Relaxed structures from a DFT study of an adatom of Pd on free-standing monolayer 2H-MoS2

They can include metastable forms and reference structures, such as a clean host or a free molecule. Learned potentials proposed many of the starting structures, and made any amorphous part.

A slab (Mo36PdS72, charge +2, net moment 2 μB), relaxed in r2SCAN+rVV10:
109
Lattice="19.0338 0 0 -9.5169 16.4837 0 0 0 19" pbc="T T F"
S 6.34 1.833 7.249
S 9.516 1.832 7.237
S 12.69 1.833 7.245
S 7.929 4.577 7.237
S 11.1 4.578 7.234
S 14.273 4.575 7.243
S -3.172 7.324 7.233
S 0.003 7.32 7.24
S 3.175 7.322 7.24
S 6.345 7.324 7.238
S 9.515 7.324 7.234
S 12.686 7.324 7.232
S -4.759 10.074 7.233
S -1.584 10.073 7.232
S 1.59 10.073 7.235
S 4.762 10.073 7.24
S 7.933 10.073 7.246
S 11.099 10.073 7.243
S -3.175 12.825 7.239
S 0.003 12.823 7.235
S 3.178 12.823 7.243
S -1.588 15.57 7.239
S 1.588 15.57 7.239
S 0.002 1.81 7.325
S 3.167 1.828 7.28
S 15.861 1.831 7.265
S -1.584 4.571 7.258
S 1.588 4.57 7.262
S 4.758 4.573 7.25
S -6.35 12.824 7.257
S 6.352 12.824 7.268
S 9.517 12.82 7.267
S -7.948 15.579 7.324
S -4.764 15.573 7.26
S 4.766 15.572 7.267
S 7.945 15.575 7.325
Mo 3.191 -0.001 8.841
Mo 6.353 -0.001 8.804
Mo 9.518 0.002 8.792
Mo 12.68 0.002 8.803
Mo 15.844 0.023 8.841
Mo 7.931 2.749 8.796
Mo 11.099 2.748 8.793
Mo 1.596 2.761 8.843
Mo 4.766 2.751 8.816
Mo 14.267 2.751 8.809
Mo 17.432 2.759 8.834
Mo 0.002 5.501 8.808
Mo 3.175 5.5 8.805
Mo 6.348 5.493 8.796
Mo 9.517 5.495 8.79
Mo 12.683 5.495 8.79
Mo 15.856 5.5 8.798
Mo -4.758 8.242 8.786
Mo -1.589 8.243 8.788
Mo 1.589 8.24 8.793
Mo 4.761 8.241 8.794
Mo 7.93 8.237 8.794
Mo 11.102 8.235 8.79
Mo -3.17 10.985 8.788
Mo 0.003 10.991 8.788
Mo 3.172 10.988 8.794
Mo 6.343 10.979 8.805
Mo 9.517 10.98 8.81
Mo 12.692 10.98 8.797
Mo -4.751 13.734 8.807
Mo -1.585 13.738 8.791
Mo 1.587 13.736 8.794
Mo 4.752 13.732 8.815
Mo 7.941 13.709 8.843
Mo 11.109 13.717 8.834
Mo 9.508 16.478 8.896
S 9.517 1.832 10.349
S 7.935 4.58 10.349
S 11.099 4.581 10.347
S -3.176 7.335 10.346
S 9.518 7.321 10.347
S 12.689 7.325 10.343
S -4.751 10.065 10.346
S -1.585 10.073 10.342
S 1.584 10.075 10.346
S -3.161 12.812 10.35
S 0.001 12.818 10.345
S 3.193 1.841 10.386
S 6.359 1.833 10.36
S 12.674 1.837 10.357
S -0.009 1.943 10.43
S 15.838 1.855 10.387
S -1.601 4.61 10.367
S 1.596 4.612 10.373
S 4.768 4.589 10.36
S 14.265 4.592 10.353
S -0.001 7.339 10.351
S 3.175 7.335 10.352
S 6.346 7.325 10.35
S 4.752 10.065 10.354
S 7.929 10.056 10.359
S 11.11 10.058 10.353
S -6.323 12.791 10.367
S 3.159 12.813 10.358
S 6.324 12.792 10.371
S 9.528 12.789 10.387
S -7.837 15.505 10.429
S 7.852 15.523 10.409
S -4.723 15.558 10.372
S -1.576 15.565 10.351
S 1.576 15.566 10.352
S 4.724 15.564 10.37
Pd 9.461 16.454 11.768

A slab (Mo36PdS72, charge +2), relaxed in r2SCAN+rVV10:
109
Lattice="19.0338 0 0 -9.5169 16.4837 0 0 0 19" pbc="T T F"
S 3.163 1.832 7.315
S 6.336 1.837 7.281
S 9.511 1.838 7.268
S 12.686 1.837 7.281
S 15.859 1.832 7.314
S -1.593 4.579 7.295
S 1.581 4.579 7.296
S 4.754 4.578 7.281
S 7.926 4.582 7.269
S 11.096 4.582 7.269
S 14.268 4.578 7.281
S -3.18 7.328 7.268
S -0.006 7.327 7.269
S 3.169 7.328 7.268
S 6.342 7.327 7.268
S 9.511 7.328 7.269
S 12.68 7.327 7.268
S -4.766 10.075 7.268
S -1.592 10.076 7.26
S 1.581 10.076 7.26
S 4.754 10.075 7.268
S 7.929 10.077 7.281
S 11.093 10.077 7.281
S -6.352 12.824 7.296
S -3.18 12.824 7.269
S -0.006 12.824 7.26
S 3.168 12.824 7.269
S 6.341 12.824 7.296
S 9.511 12.828 7.315
S -4.766 15.572 7.296
S -1.591 15.572 7.268
S 1.58 15.572 7.268
S 4.754 15.572 7.295
S -0.006 1.812 7.376
S -7.956 15.582 7.376
S 7.945 15.582 7.376
Mo 6.352 0.003 8.833
Mo 9.511 0.004 8.821
Mo 12.671 0.003 8.832
Mo 4.759 2.753 8.847
Mo 7.928 2.752 8.826
Mo 11.094 2.752 8.826
Mo 14.264 2.753 8.846
Mo -0.006 5.51 8.84
Mo 3.174 5.508 8.833
Mo 6.343 5.499 8.826
Mo 9.511 5.497 8.824
Mo 12.68 5.499 8.826
Mo 15.849 5.508 8.832
Mo -1.593 8.248 8.819
Mo 1.581 8.248 8.819
Mo 4.754 8.244 8.821
Mo 7.925 8.24 8.826
Mo 11.097 8.24 8.826
Mo 14.269 8.244 8.821
Mo -3.175 10.989 8.819
Mo -0.006 10.992 8.815
Mo 3.164 10.989 8.819
Mo 6.333 10.98 8.833
Mo 9.511 10.985 8.847
Mo 12.689 10.98 8.833
Mo -4.753 13.733 8.84
Mo -1.588 13.738 8.819
Mo 1.577 13.738 8.819
Mo 4.741 13.733 8.84
Mo 3.194 0 8.875
Mo 15.828 0 8.875
Mo -1.604 2.775 8.875
Mo 1.592 2.775 8.875
Mo -7.92 13.716 8.875
Mo 7.909 13.716 8.875
Mo 19.028 0.003 8.962
S 3.188 1.846 10.415
S 6.356 1.836 10.389
S 9.511 1.834 10.38
S 12.667 1.836 10.388
S 15.834 1.847 10.415
S -1.606 4.627 10.401
S 1.594 4.627 10.402
S 4.763 4.595 10.389
S 7.929 4.584 10.38
S 11.094 4.584 10.38
S 14.259 4.595 10.388
S -3.181 7.343 10.379
S -0.006 7.349 10.381
S 3.169 7.343 10.38
S 6.339 7.329 10.38
S 9.511 7.324 10.38
S 12.684 7.329 10.38
S -4.753 10.067 10.379
S -1.588 10.078 10.372
S 1.577 10.078 10.372
S 4.742 10.067 10.38
S 7.919 10.06 10.389
S 11.104 10.06 10.388
S -6.317 12.789 10.402
S -3.16 12.813 10.382
S -0.006 12.819 10.372
S 3.149 12.813 10.381
S 6.306 12.789 10.402
S 9.511 12.799 10.415
S -4.718 15.559 10.402
S -1.578 15.566 10.38
S 1.567 15.566 10.379
S 4.706 15.56 10.401
S -0.006 1.957 10.457
S -7.831 15.51 10.457
S 7.819 15.51 10.457
Pd 19.027 0.004 11.74

A slab (Mo36PdS72), relaxed in r2SCAN+rVV10:
109
Lattice="19.0338 0 0 -9.5169 16.4837 0 0 0 19" pbc="T T F"
S 3.167 1.828 7.307
S 6.34 1.833 7.282
S 9.517 1.834 7.273
S 12.695 1.833 7.281
S 15.868 1.828 7.307
S -1.584 4.571 7.291
S 1.586 4.571 7.291
S 4.758 4.574 7.283
S 7.93 4.579 7.276
S 11.104 4.578 7.275
S 14.277 4.574 7.282
S -3.172 7.323 7.271
S 0.001 7.321 7.273
S 3.174 7.323 7.273
S 6.347 7.325 7.275
S 9.517 7.327 7.276
S 12.687 7.325 7.273
S -4.761 10.074 7.271
S -1.586 10.072 7.265
S 1.588 10.072 7.266
S 4.762 10.073 7.273
S 7.935 10.077 7.284
S 11.099 10.077 7.283
S -6.351 12.825 7.29
S -3.176 12.823 7.272
S 0.001 12.821 7.265
S 3.178 12.822 7.274
S 6.352 12.825 7.292
S 9.517 12.826 7.308
S -4.765 15.571 7.29
S -1.587 15.57 7.27
S 1.589 15.569 7.271
S 4.766 15.57 7.291
S 0.001 1.803 7.361
S -7.955 15.581 7.361
S 7.955 15.581 7.361
Mo 6.351 -0.001 8.835
Mo 9.517 -0.001 8.826
Mo 12.684 -0.001 8.835
Mo 4.763 2.749 8.848
Mo 7.933 2.747 8.832
Mo 11.102 2.748 8.831
Mo 14.272 2.749 8.847
Mo -3.174 5.5 8.836
Mo 0 5.5 8.842
Mo 3.175 5.5 8.837
Mo 6.346 5.495 8.833
Mo 9.517 5.494 8.831
Mo 12.688 5.495 8.832
Mo -4.758 8.242 8.826
Mo -1.586 8.243 8.824
Mo 1.587 8.243 8.826
Mo 4.759 8.242 8.829
Mo 7.931 8.24 8.834
Mo 11.104 8.24 8.833
Mo -6.34 10.984 8.836
Mo -3.17 10.988 8.824
Mo 0.001 10.989 8.82
Mo 3.171 10.988 8.826
Mo 6.341 10.984 8.838
Mo 9.517 10.984 8.849
Mo -4.753 13.733 8.841
Mo -1.584 13.735 8.823
Mo 1.585 13.735 8.824
Mo 4.754 13.733 8.842
Mo 0 0 8.939
Mo 3.191 0 8.87
Mo 15.843 0.001 8.871
Mo -1.596 2.762 8.87
Mo 1.597 2.762 8.871
Mo -7.922 13.72 8.871
Mo 7.923 13.72 8.872
S 3.187 1.839 10.418
S 6.355 1.831 10.394
S 9.518 1.829 10.385
S 12.679 1.831 10.393
S 15.848 1.839 10.417
S -1.595 4.608 10.406
S 1.595 4.608 10.407
S 4.764 4.587 10.395
S 7.933 4.579 10.387
S 11.102 4.579 10.387
S 14.271 4.587 10.393
S -3.172 7.334 10.384
S 0 7.338 10.386
S 3.173 7.334 10.386
S 6.344 7.326 10.388
S 9.518 7.323 10.388
S 12.691 7.326 10.385
S -4.75 10.068 10.384
S -1.583 10.075 10.378
S 1.584 10.075 10.38
S 4.751 10.068 10.386
S 7.927 10.064 10.396
S 11.109 10.064 10.394
S -6.322 12.798 10.406
S -3.161 12.814 10.384
S 0 12.818 10.378
S 3.162 12.815 10.386
S 6.324 12.799 10.407
S 9.518 12.805 10.418
S -4.728 15.56 10.405
S -1.578 15.563 10.384
S 1.579 15.564 10.384
S 4.729 15.561 10.406
S 0 1.949 10.482
S -7.827 15.508 10.482
S 7.828 15.509 10.483
Pd 0.002 -0.001 11.735

A slab (Mo36PdS72), relaxed in r2SCAN+rVV10:
109
Lattice="19.0338 0 0 -9.5169 16.4837 0 0 0 19" pbc="T T F"
S -0.002 1.83 7.227
S 3.176 1.828 7.195
S 6.347 1.828 7.19
S 9.517 1.828 7.19
S 12.687 1.828 7.196
S 15.864 1.83 7.228
S -1.586 4.569 7.213
S 1.586 4.583 7.195
S 4.758 4.578 7.189
S 7.931 4.577 7.186
S 11.104 4.578 7.19
S 14.276 4.583 7.196
S -3.17 7.322 7.199
S -0.002 7.323 7.198
S 3.171 7.328 7.19
S 6.344 7.326 7.186
S 9.518 7.326 7.186
S 12.692 7.328 7.19
S -4.756 10.074 7.194
S -1.586 10.072 7.196
S 1.585 10.074 7.194
S 4.756 10.073 7.19
S 7.931 10.074 7.188
S 11.107 10.073 7.19
S -6.346 12.824 7.198
S -3.173 12.821 7.196
S 0.001 12.821 7.196
S 3.175 12.824 7.198
S 6.34 12.819 7.195
S 9.522 12.819 7.195
S -7.94 15.573 7.212
S -4.762 15.568 7.198
S -1.585 15.566 7.194
S 1.591 15.568 7.199
S 4.768 15.573 7.213
S 7.931 15.57 7.227
Mo 6.346 -0.001 8.749
Mo 9.517 -0.001 8.75
Mo 4.765 2.747 8.746
Mo 7.931 2.747 8.744
Mo 11.098 2.747 8.747
Mo 3.176 5.499 8.746
Mo 6.346 5.495 8.742
Mo 9.516 5.495 8.742
Mo 12.687 5.499 8.747
Mo -4.758 8.242 8.75
Mo 1.587 8.242 8.75
Mo 4.758 8.242 8.744
Mo 7.931 8.24 8.742
Mo 11.104 8.242 8.744
Mo -6.344 10.988 8.749
Mo 3.172 10.988 8.75
Mo 6.342 10.984 8.746
Mo 9.52 10.984 8.746
Mo 3.173 -0.001 8.759
Mo 12.689 -0.001 8.76
Mo -1.585 2.752 8.781
Mo 1.605 2.757 8.751
Mo 14.258 2.757 8.752
Mo -3.172 5.495 8.76
Mo 0.001 5.495 8.76
Mo -1.586 8.242 8.753
Mo -3.172 10.989 8.751
Mo 0 10.989 8.751
Mo -7.93 13.736 8.759
Mo -4.757 13.736 8.753
Mo -1.586 13.736 8.751
Mo 1.586 13.736 8.753
Mo 4.758 13.735 8.76
Mo 7.931 13.715 8.75
Mo -9.512 16.481 8.781
Mo 6.341 16.481 8.781
S 0.03 1.848 10.348
S 3.186 1.836 10.308
S 6.349 1.832 10.303
S 9.513 1.832 10.304
S 12.677 1.836 10.31
S 15.834 1.848 10.349
S -1.585 4.588 10.326
S 1.597 4.587 10.308
S 4.764 4.581 10.3
S 7.931 4.58 10.298
S 11.099 4.581 10.301
S 14.265 4.587 10.31
S -3.174 7.33 10.31
S 0.002 7.33 10.31
S 3.176 7.329 10.303
S 6.346 7.325 10.298
S 9.516 7.325 10.298
S 12.687 7.329 10.304
S -4.758 10.073 10.306
S -1.586 10.074 10.308
S 1.587 10.073 10.306
S 4.758 10.069 10.303
S 7.931 10.068 10.3
S 11.104 10.069 10.303
S -6.341 12.817 10.31
S -3.171 12.82 10.308
S -0.001 12.82 10.308
S 3.17 12.817 10.31
S 6.343 12.807 10.308
S 9.519 12.807 10.308
S 7.931 15.533 10.348
S -7.923 15.563 10.325
S -4.754 15.567 10.31
S -1.586 15.568 10.306
S 1.582 15.567 10.31
S 4.751 15.563 10.326
Pd 17.453 0.908 11.814

A slab (Mo36PdS72, charge +1, net moment 1 μB), relaxed in r2SCAN+rVV10:
109
Lattice="19.0338 0 0 -9.5169 16.4837 0 0 0 19" pbc="T T F"
S 3.171 1.83 7.305
S 6.343 1.834 7.277
S 9.517 1.835 7.267
S 12.692 1.834 7.277
S 15.864 1.83 7.305
S -1.587 4.578 7.288
S 1.588 4.579 7.288
S 4.761 4.575 7.277
S 7.932 4.579 7.268
S 11.103 4.579 7.268
S 14.274 4.575 7.277
S -3.174 7.326 7.266
S 0.001 7.325 7.267
S 3.175 7.326 7.266
S 6.348 7.324 7.267
S 9.517 7.325 7.268
S 12.687 7.324 7.267
S -4.759 10.071 7.266
S -1.586 10.073 7.26
S 1.587 10.073 7.26
S 4.76 10.071 7.266
S 7.935 10.073 7.277
S 11.1 10.073 7.277
S -6.345 12.819 7.288
S -3.172 12.821 7.267
S 0.001 12.821 7.26
S 3.174 12.82 7.267
S 6.346 12.819 7.288
S 9.517 12.823 7.305
S -4.757 15.569 7.287
S -1.585 15.569 7.266
S 1.586 15.569 7.266
S 4.758 15.569 7.288
S 0 1.812 7.36
S -7.947 15.577 7.361
S 7.947 15.577 7.361
Mo 6.356 0 8.831
Mo 9.517 0.001 8.821
Mo 12.678 0 8.831
Mo 7.934 2.749 8.826
Mo 11.101 2.749 8.826
Mo 4.765 2.75 8.843
Mo 14.27 2.75 8.843
Mo -3.178 5.504 8.831
Mo 0.001 5.506 8.836
Mo 3.179 5.504 8.831
Mo 6.349 5.495 8.826
Mo 9.517 5.494 8.824
Mo 12.686 5.495 8.826
Mo -4.759 8.241 8.821
Mo -1.586 8.245 8.82
Mo 1.588 8.245 8.82
Mo 4.76 8.241 8.822
Mo 7.932 8.238 8.827
Mo 11.103 8.238 8.826
Mo -6.339 10.979 8.831
Mo -3.169 10.986 8.82
Mo 0.001 10.989 8.816
Mo 3.17 10.986 8.82
Mo 6.34 10.979 8.831
Mo 9.518 10.982 8.843
Mo -4.748 13.73 8.836
Mo -1.582 13.735 8.82
Mo 1.583 13.735 8.82
Mo 4.749 13.73 8.837
Mo 0 0 8.944
Mo -1.598 2.771 8.866
Mo 1.599 2.771 8.866
Mo -7.915 13.713 8.867
Mo 7.916 13.713 8.867
Mo -6.317 16.481 8.866
Mo 6.318 16.481 8.867
S 3.192 1.842 10.41
S 6.36 1.833 10.388
S 9.517 1.831 10.381
S 12.675 1.833 10.389
S 15.843 1.842 10.41
S 0.001 1.949 10.447
S -1.597 4.62 10.399
S 1.598 4.62 10.399
S 4.768 4.59 10.389
S 7.935 4.58 10.382
S 11.1 4.58 10.382
S 14.267 4.59 10.388
S -3.174 7.337 10.38
S 0 7.343 10.382
S 3.175 7.337 10.381
S 6.345 7.326 10.381
S 9.518 7.322 10.382
S 12.69 7.326 10.381
S -4.749 10.065 10.38
S -1.583 10.075 10.375
S 1.584 10.075 10.375
S 4.75 10.065 10.381
S 7.925 10.06 10.389
S 11.11 10.06 10.389
S -6.314 12.789 10.4
S -3.157 12.812 10.382
S 0 12.817 10.375
S 3.158 12.812 10.382
S 6.315 12.789 10.4
S 9.518 12.799 10.411
S -7.828 15.508 10.448
S 7.829 15.508 10.448
S -4.716 15.557 10.399
S -1.574 15.564 10.38
S 1.575 15.564 10.38
S 4.717 15.557 10.4
Pd 0 0 11.74

A slab (Mo36PdS72, charge +1, net moment 1 μB), relaxed in HSE06:
109
Lattice="18.902 0 0 -9.451 16.3696 0 0 0 19" pbc="T T F"
S 6.297 1.822 7.245
S 9.451 1.822 7.234
S 12.605 1.822 7.245
S 4.726 4.543 7.245
S 7.876 4.547 7.234
S 11.026 4.547 7.234
S 14.176 4.543 7.245
S -3.153 7.274 7.233
S 0 7.272 7.235
S 3.153 7.274 7.233
S 6.304 7.274 7.234
S 9.451 7.275 7.235
S 12.598 7.274 7.234
S -4.728 10.002 7.233
S -1.577 10.003 7.227
S 1.576 10.003 7.227
S 4.728 10.002 7.233
S 7.88 10.005 7.245
S 11.022 10.005 7.245
S -3.153 12.734 7.235
S 0 12.733 7.227
S 3.153 12.733 7.235
S -1.576 15.463 7.233
S 1.575 15.463 7.233
S 0 1.798 7.337
S 3.146 1.816 7.277
S 15.756 1.816 7.277
S -1.577 4.544 7.258
S 1.576 4.544 7.258
S -6.304 12.732 7.258
S 6.304 12.732 7.258
S 9.451 12.737 7.277
S -7.894 15.471 7.337
S -4.728 15.463 7.258
S 4.727 15.463 7.258
S 7.894 15.47 7.336
Mo 3.178 -0.001 8.833
Mo 6.311 0.001 8.792
Mo 9.451 0.001 8.781
Mo 12.59 0.001 8.792
Mo 15.724 -0.001 8.833
Mo 4.731 2.732 8.805
Mo 7.878 2.731 8.786
Mo 11.023 2.731 8.785
Mo 14.171 2.732 8.805
Mo -1.588 2.752 8.834
Mo 1.588 2.752 8.833
Mo -3.156 5.465 8.792
Mo 0 5.467 8.798
Mo 3.156 5.465 8.792
Mo 6.304 5.458 8.786
Mo 9.451 5.457 8.783
Mo 12.598 5.458 8.786
Mo -4.727 8.184 8.781
Mo -1.576 8.187 8.779
Mo 1.576 8.187 8.779
Mo 4.727 8.184 8.781
Mo 7.876 8.181 8.786
Mo 11.025 8.181 8.786
Mo -6.296 10.904 8.792
Mo -3.149 10.911 8.779
Mo 0 10.913 8.774
Mo 3.148 10.911 8.779
Mo 6.296 10.903 8.792
Mo 9.451 10.906 8.806
Mo -7.861 13.619 8.834
Mo -4.717 13.636 8.798
Mo -1.573 13.641 8.779
Mo 1.572 13.641 8.779
Mo 4.716 13.636 8.798
Mo 7.861 13.618 8.833
Mo -0.001 0 8.929
S 6.316 1.821 10.342
S 9.451 1.819 10.332
S 12.585 1.821 10.342
S 7.879 4.549 10.333
S 11.022 4.549 10.333
S 4.735 4.56 10.342
S 14.167 4.56 10.342
S -3.153 7.288 10.333
S 0 7.293 10.334
S 3.153 7.288 10.333
S 6.301 7.275 10.332
S 9.451 7.271 10.333
S 12.601 7.275 10.332
S -4.716 9.995 10.333
S -1.572 10.005 10.326
S 1.572 10.005 10.326
S 4.716 9.995 10.333
S 7.869 9.989 10.342
S 11.032 9.989 10.342
S -3.136 12.723 10.334
S 0 12.729 10.326
S 3.135 12.723 10.334
S -1.564 15.456 10.332
S 1.563 15.456 10.332
S 3.173 1.832 10.37
S 15.729 1.832 10.37
S 0.001 1.937 10.397
S -1.588 4.591 10.356
S 1.587 4.591 10.356
S -6.269 12.699 10.356
S 6.268 12.699 10.356
S 9.451 12.706 10.37
S -7.773 15.402 10.398
S -4.682 15.449 10.356
S 4.681 15.449 10.355
S 7.774 15.402 10.394
Pd 9.446 16.367 11.773

A slab (Mo36PdS72), relaxed in HSE06:
109
Lattice="18.902 0 0 -9.451 16.3696 0 0 0 19" pbc="T T F"
S -1.576 10.003 7.248
S 1.576 10.003 7.248
S 0.001 12.733 7.248
S 0.001 1.787 7.342
S 3.145 1.815 7.286
S 6.296 1.819 7.261
S 9.452 1.82 7.252
S 12.607 1.819 7.261
S 15.759 1.815 7.286
S -1.574 4.539 7.27
S 1.575 4.538 7.271
S 4.724 4.542 7.261
S 7.876 4.546 7.253
S 11.027 4.546 7.253
S 14.179 4.542 7.261
S -3.15 7.273 7.252
S 0 7.27 7.255
S 3.151 7.273 7.252
S 6.302 7.274 7.252
S 9.451 7.276 7.253
S 12.6 7.275 7.252
S -4.727 10.005 7.252
S 4.728 10.004 7.252
S 7.879 10.007 7.261
S 11.023 10.007 7.261
S -6.307 12.737 7.271
S -3.154 12.734 7.255
S 3.155 12.734 7.255
S 6.307 12.737 7.271
S 9.452 12.739 7.286
S -7.903 15.476 7.342
S -4.733 15.463 7.271
S -1.577 15.461 7.252
S 1.578 15.461 7.252
S 4.734 15.463 7.271
S 7.904 15.476 7.342
Mo 3.168 0.001 8.842
Mo 6.307 -0.001 8.808
Mo 9.451 0 8.799
Mo 12.596 -0.001 8.808
Mo 15.735 0.001 8.842
Mo -1.584 2.743 8.842
Mo 1.586 2.742 8.842
Mo 4.73 2.73 8.818
Mo 7.878 2.729 8.802
Mo 11.026 2.729 8.802
Mo 14.173 2.731 8.818
Mo -3.152 5.462 8.807
Mo 0 5.461 8.814
Mo 3.153 5.461 8.808
Mo 6.302 5.457 8.802
Mo 9.451 5.456 8.799
Mo 12.601 5.457 8.802
Mo -4.725 8.185 8.798
Mo -1.575 8.186 8.798
Mo 1.576 8.186 8.798
Mo 4.726 8.184 8.799
Mo 7.876 8.183 8.802
Mo 11.027 8.183 8.802
Mo -6.297 10.908 8.808
Mo -3.149 10.912 8.798
Mo 0 10.913 8.795
Mo 3.149 10.912 8.799
Mo 6.298 10.908 8.808
Mo 9.451 10.908 8.818
Mo -7.868 13.626 8.842
Mo -4.721 13.639 8.814
Mo -1.573 13.64 8.799
Mo 1.574 13.64 8.799
Mo 4.722 13.639 8.814
Mo 7.868 13.625 8.842
Mo 0 -0.001 8.921
S 9.452 1.818 10.348
S 7.878 4.548 10.348
S 11.025 4.548 10.348
S -3.151 7.283 10.349
S 3.152 7.283 10.349
S 6.3 7.276 10.348
S 9.451 7.273 10.348
S 12.602 7.276 10.348
S -4.719 9.999 10.349
S -1.573 10.005 10.345
S 1.573 10.004 10.345
S 4.719 9.998 10.349
S 0 12.729 10.345
S -1.567 15.457 10.349
S 1.568 15.457 10.349
S 3.167 1.828 10.38
S 6.312 1.819 10.356
S 12.592 1.819 10.356
S 15.737 1.828 10.38
S 0 1.933 10.441
S -1.584 4.575 10.369
S 1.584 4.575 10.369
S 4.732 4.555 10.356
S 14.171 4.556 10.356
S 0 7.286 10.35
S 7.872 9.994 10.356
S 11.031 9.994 10.356
S -6.28 12.71 10.37
S -3.141 12.726 10.351
S 3.141 12.726 10.351
S 6.281 12.71 10.37
S 9.451 12.714 10.38
S -7.777 15.403 10.441
S 7.777 15.402 10.441
S -4.697 15.454 10.369
S 4.698 15.453 10.369
Pd -0.001 0.001 11.752

A slab (Mo36PdS72, charge +2), relaxed in HSE06:
109
Lattice="18.902 0 0 -9.451 16.3696 0 0 0 19" pbc="T T F"
S 3.147 1.816 7.318
S 6.299 1.822 7.276
S 9.451 1.823 7.26
S 12.603 1.822 7.276
S 15.755 1.816 7.318
S -1.577 4.547 7.295
S 1.578 4.548 7.294
S 4.729 4.543 7.276
S 7.877 4.547 7.26
S 11.025 4.547 7.26
S 14.174 4.543 7.276
S -3.154 7.275 7.259
S 0 7.275 7.261
S 3.154 7.275 7.259
S 6.305 7.272 7.26
S 9.451 7.273 7.26
S 12.597 7.272 7.26
S -4.727 10 7.259
S -1.576 10.003 7.25
S 1.576 10.003 7.25
S 4.727 10 7.259
S 7.881 10.002 7.276
S 11.022 10.002 7.276
S -6.301 12.729 7.295
S -3.151 12.731 7.261
S 0 12.732 7.25
S 3.151 12.731 7.261
S 6.301 12.729 7.294
S 9.451 12.735 7.318
S -4.724 15.461 7.295
S -1.573 15.462 7.26
S 1.573 15.462 7.259
S 4.724 15.461 7.295
S 0 1.794 7.392
S -7.897 15.472 7.393
S 7.897 15.471 7.393
Mo 6.318 0 8.821
Mo 9.451 0.001 8.806
Mo 12.584 0 8.821
Mo 4.733 2.732 8.838
Mo 7.88 2.731 8.813
Mo 11.022 2.731 8.813
Mo 14.169 2.732 8.838
Mo -3.16 5.471 8.821
Mo 0 5.475 8.829
Mo 3.16 5.471 8.821
Mo 6.306 5.458 8.813
Mo 9.451 5.456 8.809
Mo 12.596 5.458 8.813
Mo -1.576 8.19 8.804
Mo 1.577 8.19 8.804
Mo 4.727 8.183 8.806
Mo 7.877 8.178 8.813
Mo 11.026 8.178 8.813
Mo 14.175 8.183 8.806
Mo -3.146 10.909 8.804
Mo 0 10.913 8.798
Mo 3.146 10.909 8.804
Mo 6.293 10.896 8.821
Mo 9.451 10.903 8.838
Mo 12.609 10.896 8.821
Mo -4.71 13.632 8.83
Mo -1.57 13.639 8.804
Mo 1.57 13.639 8.804
Mo 4.71 13.631 8.829
Mo -1.591 2.761 8.873
Mo 1.591 2.762 8.873
Mo -7.854 13.611 8.873
Mo 7.854 13.61 8.873
Mo -6.264 16.365 8.874
Mo 6.265 16.365 8.874
Mo -0.001 0.001 8.996
S 3.181 1.836 10.403
S 6.323 1.821 10.371
S 9.451 1.818 10.36
S 12.579 1.821 10.37
S 15.721 1.836 10.402
S 0.001 1.953 10.425
S 7.881 4.549 10.36
S 11.021 4.549 10.36
S -1.592 4.608 10.385
S 1.592 4.608 10.385
S 4.739 4.565 10.37
S 14.163 4.565 10.37
S -3.154 7.293 10.36
S 0 7.302 10.361
S 3.154 7.293 10.36
S 6.301 7.274 10.359
S 9.451 7.268 10.36
S 12.601 7.274 10.359
S -4.711 9.991 10.36
S -1.571 10.006 10.351
S 1.571 10.006 10.351
S 4.712 9.991 10.359
S 7.867 9.982 10.37
S 11.035 9.982 10.37
S -6.256 12.686 10.386
S -3.127 12.718 10.362
S 0 12.726 10.351
S 3.127 12.717 10.362
S 6.256 12.686 10.386
S 9.451 12.696 10.402
S -7.759 15.392 10.427
S -4.664 15.443 10.386
S 4.664 15.443 10.386
S 7.76 15.391 10.426
S -1.557 15.453 10.36
S 1.557 15.453 10.36
Pd -0.003 0.003 11.75
